Relaxed structures: Pm-3m ThTe(100) on I4/mmm Ca4Bi2O(001)

8 cells of ThTe(100) on 5 of Ca4Bi2O(001), with [01-1] along [2-10]; the film is strained by −3.1% and −3.1% in the plane and +3.4% along its normal. The learned potential PET-MAD placed the film on the substrate, for up to three pairs of terminations. DFT then relaxed up to 6 Å on each side of the interface, with the rest of the substrate held and the rest of the film rigid, and the same atoms of each slab alone.

The interface (30 Bi, 60 Ca, 15 O, 24 Te and 24 Th atoms), relaxed in r2SCAN+rVV10:
153
Lattice="4.7218 9.4436 0 -9.4436 4.7218 0 0 0 48" pbc="T T F"
Ca -4.724 4.722 6.875
Ca -0.003 4.722 6.875
Ca -4.724 9.444 6.875
Ca -0.003 9.444 6.875
Ca 4.719 9.444 6.875
Bi -2.367 2.361 7.019
Bi -7.089 7.083 7.019
Bi -2.367 7.083 7.019
Bi 2.355 7.083 7.019
Bi -2.367 11.805 7.019
O -4.723 4.72 9.337
O -0.001 4.72 9.337
O -4.723 9.442 9.337
O -0.001 9.442 9.337
O 4.721 9.442 9.337
Ca -0.001 2.36 9.402
Ca -7.085 4.721 9.4
Ca -2.363 4.721 9.4
Ca 2.358 4.721 9.4
Ca -4.722 7.082 9.402
Ca -0.001 7.082 9.402
Ca -2.363 9.443 9.4
Ca 2.358 9.443 9.4
Ca -4.722 11.803 9.402
Ca -0.001 11.803 9.402
Bi -2.361 2.361 11.72
Bi -7.083 7.083 11.72
Bi -2.361 7.083 11.72
Bi 2.361 7.083 11.72
Bi -2.361 11.805 11.72
Ca 0 0 12.091
Ca -4.722 4.722 12.091
Ca 0 4.722 12.091
Ca -4.722 9.444 12.091
Ca 0 9.444 12.091
Ca -2.361 2.361 14.949
Ca -7.083 7.083 14.949
Ca -2.361 7.083 14.949
Ca 2.361 7.083 14.949
Ca -2.361 11.805 14.949
Bi 0 0 15.32
Bi -4.722 4.722 15.32
Bi 0 4.722 15.32
Bi -4.722 9.444 15.32
Bi 0 9.444 15.32
Ca -4.722 2.361 17.637
O -2.361 2.361 17.637
Ca 0 2.361 17.637
Ca -7.083 4.722 17.637
Ca -2.361 4.722 17.637
Ca 2.361 4.722 17.637
O -7.083 7.083 17.637
Ca -4.722 7.083 17.637
O -2.361 7.083 17.637
Ca 0 7.083 17.637
O 2.361 7.083 17.637
Ca -2.361 9.444 17.637
Ca 2.361 9.444 17.637
Ca -4.722 11.805 17.637
O -2.361 11.805 17.637
Bi 0 0 19.953
Bi -4.722 4.722 19.953
Bi 0 4.722 19.953
Bi -4.722 9.444 19.953
Bi 0 9.444 19.953
Ca -2.361 2.361 20.324
Ca -7.083 7.083 20.324
Ca -2.361 7.083 20.324
Ca 2.361 7.083 20.324
Ca -2.361 11.805 20.324
Ca 0 0 23.182
Ca -4.722 4.722 23.182
Ca 0 4.722 23.182
Ca -4.722 9.444 23.182
Ca 0 9.444 23.182
Bi -2.361 2.361 23.553
Bi -7.083 7.083 23.553
Bi -2.361 7.083 23.553
Bi 2.361 7.083 23.553
Bi -2.361 11.805 23.553
O 0 0 25.824
O -4.727 4.718 25.809
Ca -2.354 4.709 25.779
O 0.004 4.717 25.809
Ca -4.734 7.076 25.779
Ca 0.013 7.089 25.779
O -4.725 9.449 25.809
O 0.005 9.447 25.809
Ca -2.367 9.456 25.779
Ca -4.722 2.361 25.864
Ca -0.01 2.352 25.891
Ca -7.092 4.732 25.892
Ca 2.361 4.722 25.863
Ca 2.37 9.433 25.891
Ca -4.711 11.814 25.892
Bi -2.361 7.083 27.991
Bi -2.383 2.339 28.307
Bi -7.104 7.104 28.311
Bi 2.384 7.06 28.309
Bi -2.339 11.827 28.313
Ca -4.565 4.761 28.381
Ca -0.04 4.878 28.382
Ca -4.681 9.288 28.381
Ca -0.155 9.402 28.383
Ca -0.002 0.003 28.549
Th -2.357 7.072 31.284
Th -7.081 9.433 31.29
Th 0.005 11.795 31.288
Th -1.254 3.51 31.447
Th -5.919 5.971 31.45
Th 1.202 8.175 31.449
Th -3.459 10.631 31.451
Th -4.719 14.153 31.941
Te 1.205 2.436 33.419
Te -6.991 3.509 33.418
Te -3.554 4.739 33.353
Te -0.025 5.875 33.354
Te -4.689 8.268 33.354
Te -1.16 9.403 33.354
Te 2.278 10.635 33.419
Te -5.921 11.706 33.42
Th -1.19 3.544 35.332
Th -5.884 5.904 35.331
Th -2.357 7.072 35.343
Th 1.17 8.239 35.332
Th -7.079 9.432 35.324
Th -3.524 10.599 35.332
Th 0.004 11.793 35.325
Th -4.718 14.154 35.413
Te -3.537 4.71 37.306
Te 0.004 5.891 37.306
Te -8.259 7.071 37.306
Te -4.718 8.252 37.306
Te -1.177 9.432 37.306
Te 2.365 10.613 37.306
Te -5.898 11.793 37.306
Te -2.357 12.973 37.306
Th -1.181 3.525 39.393
Th -5.903 5.886 39.393
Th -2.362 7.066 39.393
Th 1.18 8.246 39.393
Th -7.083 9.427 39.393
Th -3.542 10.607 39.393
Th -0.001 11.788 39.393
Th -4.722 14.149 39.393
Te -3.543 4.708 41.168
Te -0.002 5.889 41.168
Te -8.265 7.069 41.168
Te -4.724 8.25 41.168
Te -1.182 9.43 41.168
Te 2.359 10.611 41.168
Te -5.904 11.791 41.168
Te -2.363 12.971 41.168

The strained slab of Pm-3m ThTe(100) alone (24 Te and 24 Th atoms), relaxed in r2SCAN+rVV10:
48
Lattice="4.7218 9.4436 0 -9.4436 4.7218 0 0 0 23.04" pbc="T T F"
Th -1.173 3.523 6.694
Th -5.895 5.885 6.694
Th -2.354 7.064 6.694
Th 1.188 8.245 6.694
Th -7.076 9.425 6.694
Th -3.534 10.606 6.694
Th 0.008 11.787 6.694
Th -4.714 14.148 6.694
Te -3.534 4.704 8.566
Te 0.007 5.884 8.566
Te -8.256 7.064 8.566
Te -4.714 8.245 8.566
Te -1.173 9.425 8.566
Te 2.368 10.606 8.566
Te -5.895 11.786 8.566
Te -2.354 12.967 8.566
Th -1.173 3.523 10.52
Th -5.894 5.884 10.52
Th -2.353 7.064 10.52
Th 1.188 8.245 10.52
Th -7.075 9.425 10.52
Th -3.533 10.605 10.52
Th 0.008 11.786 10.52
Th -4.714 14.147 10.52
Te -3.534 4.703 12.484
Te 0.008 5.883 12.484
Te -8.255 7.064 12.484
Te -4.714 8.244 12.484
Te -1.173 9.425 12.484
Te 2.369 10.605 12.484
Te -5.895 11.786 12.484
Te -2.353 12.966 12.484
Th -1.177 3.517 14.571
Th -5.899 5.878 14.571
Th -2.358 7.059 14.571
Th 1.184 8.239 14.571
Th -7.08 9.42 14.571
Th -3.538 10.6 14.571
Th 0.003 11.781 14.571
Th -4.719 14.142 14.571
Te -3.54 4.701 16.346
Te 0.002 5.881 16.346
Te -8.261 7.062 16.346
Te -4.72 8.242 16.346
Te -1.179 9.423 16.346
Te 2.363 10.603 16.346
Te -5.901 11.784 16.346
Te -2.359 12.964 16.346

The interface (30 Bi, 60 Ca, 15 O, 24 Te and 24 Th atoms), relaxed in r2SCAN+rVV10:
153
Lattice="4.7218 9.4436 0 -9.4436 4.7218 0 0 0 48" pbc="T T F"
Ca -4.724 4.722 6.775
Ca -0.003 4.722 6.775
Ca -4.724 9.444 6.775
Ca -0.003 9.444 6.775
Ca 4.719 9.444 6.775
Bi -2.367 2.361 6.918
Bi -7.089 7.083 6.918
Bi -2.367 7.083 6.918
Bi 2.355 7.083 6.918
Bi -2.367 11.805 6.918
O -4.723 4.72 9.236
O -0.001 4.72 9.236
O -4.723 9.442 9.236
O -0.001 9.442 9.236
O 4.721 9.442 9.236
Ca -0.001 2.36 9.301
Ca -7.085 4.721 9.3
Ca -2.363 4.721 9.3
Ca 2.358 4.721 9.3
Ca -4.722 7.082 9.301
Ca -0.001 7.082 9.301
Ca -2.363 9.443 9.3
Ca 2.358 9.443 9.3
Ca -4.722 11.803 9.301
Ca -0.001 11.803 9.301
Bi -2.361 2.361 11.619
Bi -7.083 7.083 11.619
Bi -2.361 7.083 11.619
Bi 2.361 7.083 11.619
Bi -2.361 11.805 11.619
Ca 0 0 11.991
Ca -4.722 4.722 11.991
Ca 0 4.722 11.991
Ca -4.722 9.444 11.991
Ca 0 9.444 11.991
Ca -2.361 2.361 14.849
Ca -7.083 7.083 14.849
Ca -2.361 7.083 14.849
Ca 2.361 7.083 14.849
Ca -2.361 11.805 14.849
Bi 0 0 15.22
Bi -4.722 4.722 15.22
Bi 0 4.722 15.22
Bi -4.722 9.444 15.22
Bi 0 9.444 15.22
Ca -4.722 2.361 17.536
O -2.361 2.361 17.536
Ca 0 2.361 17.536
Ca -7.083 4.722 17.536
Ca -2.361 4.722 17.536
Ca 2.361 4.722 17.536
O -7.083 7.083 17.536
Ca -4.722 7.083 17.536
O -2.361 7.083 17.536
Ca 0 7.083 17.536
O 2.361 7.083 17.536
Ca -2.361 9.444 17.536
Ca 2.361 9.444 17.536
Ca -4.722 11.805 17.536
O -2.361 11.805 17.536
Bi 0 0 19.852
Bi -4.722 4.722 19.852
Bi 0 4.722 19.852
Bi -4.722 9.444 19.852
Bi 0 9.444 19.852
Ca -2.361 2.361 20.224
Ca -7.083 7.083 20.224
Ca -2.361 7.083 20.224
Ca 2.361 7.083 20.224
Ca -2.361 11.805 20.224
Ca 0 0 23.082
Ca -4.722 4.722 23.082
Ca 0 4.722 23.082
Ca -4.722 9.444 23.082
Ca 0 9.444 23.082
Bi -2.361 2.361 23.453
Bi -7.083 7.083 23.453
Bi -2.361 7.083 23.453
Bi 2.361 7.083 23.453
Bi -2.361 11.805 23.453
O -0.003 0.006 25.498
O -4.717 4.713 25.508
O -0.005 4.715 25.492
O 0.009 9.446 25.515
Ca -7.084 4.72 25.739
Ca 0.001 7.078 25.738
Ca -4.721 2.367 25.761
Ca 0.001 2.354 25.764
Ca -2.351 4.721 25.763
Ca 2.324 4.713 25.754
Ca -4.715 7.043 25.753
O -4.722 9.441 25.828
Ca -2.324 9.446 25.751
Ca 2.358 9.443 25.763
Ca -4.726 11.84 25.752
Bi -2.358 2.364 28.096
Bi -7.088 7.061 28.073
Bi -2.342 7.073 28.076
Bi 2.35 7.085 28.071
Bi -2.355 11.812 28.073
Ca -4.716 9.438 28.316
Ca -4.809 4.757 28.838
Ca -0.038 9.352 28.812
Ca 0.052 4.805 28.887
Ca -4.63 14.111 28.868
Te 1.211 3.425 31.611
Te -7.031 4.607 31.573
Te -3.488 5.763 31.611
Te 0.05 6.965 31.577
Te 3.595 8.162 31.614
Te -4.671 9.326 31.573
Te -1.112 10.505 31.613
Te -2.307 2.238 31.679
Th 0.056 1.07 33.412
Th -4.671 3.414 33.412
Th -1.136 4.603 33.412
Th 2.42 5.784 33.382
Th -5.851 6.972 33.38
Th -2.317 8.142 33.381
Th 1.241 9.322 33.412
Th -3.487 11.681 33.382
Te -4.67 9.324 35.449
Te -2.309 2.241 35.484
Te 1.237 3.428 35.462
Te -7.03 4.603 35.461
Te -3.496 5.787 35.461
Te 0.051 6.963 35.462
Te 3.6 8.139 35.462
Te -1.133 10.498 35.46
Th 0.052 1.063 37.414
Th -4.67 3.424 37.414
Th -1.128 4.604 37.414
Th 2.413 5.784 37.414
Th -5.85 6.965 37.414
Th -2.309 8.145 37.414
Th 1.233 9.326 37.414
Th -3.489 11.687 37.414
Te -2.307 2.243 39.391
Te 1.235 3.423 39.391
Te -7.029 4.604 39.391
Te -3.487 5.784 39.391
Te 0.054 6.965 39.391
Te 3.595 8.145 39.391
Te -4.668 9.326 39.391
Te -1.126 10.506 39.391
Th 0.051 1.062 41.237
Th -4.671 3.422 41.237
Th -1.13 4.603 41.237
Th 2.412 5.783 41.237
Th -5.852 6.964 41.237
Th -2.31 8.144 41.237
Th 1.231 9.325 41.237
Th -3.491 11.686 41.237

The strained slab of Pm-3m ThTe(100) alone (24 Te and 24 Th atoms), relaxed in r2SCAN+rVV10:
48
Lattice="4.7218 9.4436 0 -9.4436 4.7218 0 0 0 23.04" pbc="T T F"
Te -2.306 2.232 6.695
Te 1.235 3.412 6.695
Te -7.028 4.593 6.695
Te -3.487 5.773 6.695
Te 0.055 6.954 6.695
Te 3.596 8.134 6.695
Te -4.667 9.315 6.695
Te -1.126 10.495 6.695
Th 0.054 1.052 8.453
Th -4.668 3.413 8.453
Th -1.126 4.593 8.453
Th 2.415 5.774 8.453
Th -5.848 6.954 8.453
Th -2.307 8.135 8.453
Th 1.235 9.315 8.453
Th -3.487 11.676 8.453
Te -2.307 2.232 10.563
Te 1.235 3.413 10.563
Te -7.028 4.593 10.563
Te -3.487 5.774 10.563
Te 0.054 6.954 10.563
Te 3.596 8.135 10.563
Te -4.667 9.315 10.563
Te -1.126 10.496 10.563
Th 0.054 1.052 12.517
Th -4.667 3.413 12.517
Th -1.126 4.593 12.517
Th 2.415 5.774 12.517
Th -5.848 6.954 12.517
Th -2.306 8.135 12.517
Th 1.235 9.315 12.517
Th -3.487 11.676 12.517
Te -2.304 2.232 14.493
Te 1.237 3.413 14.493
Te -7.026 4.593 14.493
Te -3.485 5.774 14.493
Te 0.056 6.954 14.493
Te 3.598 8.134 14.493
Te -4.665 9.315 14.493
Te -1.124 10.495 14.493
Th 0.053 1.051 16.339
Th -4.669 3.412 16.339
Th -1.127 4.592 16.339
Th 2.414 5.773 16.339
Th -5.849 6.953 16.339
Th -2.308 8.134 16.339
Th 1.233 9.314 16.339
Th -3.488 11.675 16.339
